Relaxed structures: MgS0.9375Se0.0625/Hg0.4375Zn0.5625S0.4375Se0.4375Te0.125 on InP(110)

Each layer is strained to the substrate's lattice, and an alloy is one quasirandom cell.

Bulk MgS0.9375Se0.0625, strained in its (110) plane (16 Mg, 15 S and 1 Se atoms), relaxed in r2SCAN+rVV10:
32
Lattice="8.3226 0 0 0 11.77 0 0 0 7.777" pbc="T T T"
S 6.242 4.435 0.973
S 2.081 4.46 0.973
Mg 0 5.834 0.971
Mg 4.162 5.835 0.971
S 2.081 10.325 0.972
S 6.242 10.324 0.972
Mg 0.001 11.739 0.973
Mg 4.16 11.739 0.972
S 0.016 1.526 2.902
S 4.145 1.526 2.902
Mg 2.081 2.942 2.905
Mg 6.242 2.905 2.918
S 0.01 7.365 2.907
S 4.151 7.366 2.906
Mg 6.242 8.735 2.864
Mg 2.081 8.788 2.913
Mg 0.071 0.031 4.862
Mg 4.09 0.031 4.861
S 6.242 4.439 4.862
S 2.081 4.453 4.861
Mg 4.164 5.85 4.858
Mg 8.32 5.85 4.86
S 2.081 10.323 4.86
Se 6.242 10.346 4.86
S 0.016 1.526 6.821
S 4.146 1.526 6.821
Mg 2.081 2.942 6.817
Mg 6.242 2.905 6.805
S 0.009 7.365 6.813
S 4.152 7.365 6.812
Mg 2.081 8.787 6.807
Mg 6.242 8.736 6.857

Bulk Hg0.4375Zn0.5625S0.4375Se0.4375Te0.125, strained in its (110) plane (7 Hg, 7 S, 7 Se, 2 Te and 9 Zn atoms), relaxed in r2SCAN+rVV10:
32
Lattice="8.3226 0 0 0 11.77 0 0 0 8.0765" pbc="T T T"
Hg 0.065 5.684 0.775
S 2.185 4.297 0.868
Se 6.158 4.29 0.913
Se 6.046 10.3 0.912
Hg 0.002 11.65 0.888
Zn 4.125 0.057 1.014
Hg 4.104 6.036 0.987
Se 2.262 10.208 1.001
S 4.079 1.276 3.026
Te 0.186 7.373 2.981
Se 0.076 1.402 3.109
Hg 6.151 2.794 3.148
Hg 2.162 3.051 3.085
Hg 6.123 8.734 3.072
S 3.994 7.298 3.218
Zn 2.282 8.947 3.155
Zn 4.006 0.059 5.029
Zn 0.25 0.013 5.102
Hg 8.256 5.687 5.144
Zn 4.119 5.895 5.147
S 2.152 10.352 5.079
S 2.246 4.448 5.225
S 6.018 4.431 5.176
Te 6.258 10.504 5.168
Se 0.046 1.662 6.935
S 4.123 7.472 6.924
Zn 6.155 2.907 6.961
Zn 2.163 2.973 7.044
Se 0.003 7.631 7.031
Zn 2.176 8.876 6.969
Se 4.115 1.482 7.053
Zn 6.107 8.761 7.083

A superlattice of the two layers (14 Hg, 32 Mg, 44 S, 16 Se, 4 Te and 18 Zn atoms), relaxed in r2SCAN:
128
Lattice="8.3226 0 0 0 11.77 0 0 0 31.707" pbc="T T T"
S 2.096 4.445 0.942
S 6.23 4.423 0.912
Mg 4.155 5.855 0.876
S 2.095 10.301 0.907
Mg 8.317 11.694 0.932
Mg 0.008 5.794 1.01
S 6.222 10.29 1.009
Mg 4.161 11.697 0.963
Mg 2.08 2.879 2.848
Mg 6.235 2.868 2.847
Mg 2.076 8.739 2.845
S 0.007 1.48 2.859
S 4.147 1.485 2.877
S 0.01 7.319 2.94
S 4.146 7.322 2.856
Mg 6.242 8.674 2.858
S 2.076 4.386 4.81
S 6.234 4.389 4.801
Mg 4.151 5.793 4.8
S 2.076 10.281 4.793
Se 6.237 10.303 4.828
Mg 4.09 11.749 4.827
Mg 0.061 11.751 4.811
Mg 8.321 5.784 4.851
Mg 6.232 2.861 6.744
S 4.141 7.317 6.747
Mg 2.074 8.75 6.746
S 0.005 1.476 6.762
S 4.143 1.47 6.787
Mg 2.077 2.874 6.761
S 0.005 7.324 6.772
Mg 6.233 8.691 6.806
S 2.077 4.398 8.691
S 6.232 4.394 8.683
Mg 0 5.781 8.684
Mg 4.147 5.793 8.685
S 2.074 10.28 8.692
S 6.232 10.279 8.684
Mg 4.154 11.689 8.719
Mg 8.314 11.685 8.684
S 0.005 1.483 10.595
Mg 2.076 2.877 10.626
Mg 6.234 2.864 10.624
S 0.005 7.315 10.597
S 4.144 7.317 10.623
Mg 2.072 8.744 10.634
Mg 6.238 8.688 10.562
S 4.143 1.473 10.656
Mg 8.319 5.782 12.533
Se 6.245 10.323 12.522
S 2.081 4.392 12.578
S 6.231 4.383 12.574
Mg 4.153 5.777 12.567
S 2.074 10.298 12.574
Mg 4.091 11.734 12.617
Mg 0.066 11.76 12.555
S 0.017 7.421 14.355
S 4.141 7.384 14.438
S 0.021 1.54 14.451
Mg 6.21 2.802 14.481
Mg 2.104 2.859 14.518
Mg 6.228 8.697 14.486
Mg 2.094 8.767 14.508
S 4.129 1.433 14.605
Hg 0.059 5.721 16.304
Se 6.064 10.361 16.426
S 2.171 4.313 16.465
Se 6.162 4.327 16.546
Hg 0.028 11.689 16.499
Zn 4.131 0.117 16.565
Hg 4.096 6.042 16.62
Se 2.275 10.247 16.648
Te 0.182 7.421 18.506
S 4.089 1.313 18.605
Hg 6.125 8.81 18.605
Se 0.083 1.441 18.707
Hg 2.174 3.094 18.699
Hg 6.158 2.832 18.778
S 4.004 7.349 18.822
Zn 2.284 8.989 18.788
Zn 4.007 0.097 20.61
Zn 0.241 0.05 20.703
Hg 8.255 5.756 20.696
Zn 4.127 5.946 20.747
S 2.149 10.39 20.701
Te 6.255 10.526 20.749
S 2.245 4.503 20.823
S 6.027 4.478 20.79
Se 0.048 1.698 22.538
S 4.133 7.511 22.541
Se 4.114 1.524 22.639
Zn 6.159 2.946 22.577
Zn 2.161 3.023 22.645
Se 0.014 7.656 22.622
Zn 2.187 8.917 22.596
Zn 6.12 8.805 22.691
Hg 0.062 5.742 24.476
S 2.176 4.334 24.557
Se 6.167 4.324 24.61
Se 6.06 10.343 24.596
Hg 0.014 11.708 24.583
Zn 4.129 0.092 24.675
Hg 4.106 6.058 24.677
Se 2.264 10.248 24.697
S 4.094 1.313 26.685
Te 0.182 7.421 26.693
Se 0.078 1.434 26.821
Hg 2.17 3.084 26.783
Hg 6.126 8.793 26.774
Hg 6.16 2.843 26.863
S 4 7.346 26.902
Zn 2.283 8.985 26.856
Zn 4.008 0.121 28.692
Zn 0.231 0.049 28.815
Zn 4.127 5.971 28.836
S 2.153 10.384 28.777
S 2.246 4.507 28.902
S 6.035 4.498 28.867
Hg 8.266 5.787 28.896
Te 6.244 10.514 28.913
Se 4.129 1.6 30.675
Se 0.037 1.664 30.69
Zn 6.199 3.033 30.703
Zn 2.119 3.063 30.748
S 4.141 7.479 30.693
Zn 2.175 8.926 30.694
Se 0.026 7.583 30.881
Zn 6.153 8.807 30.877
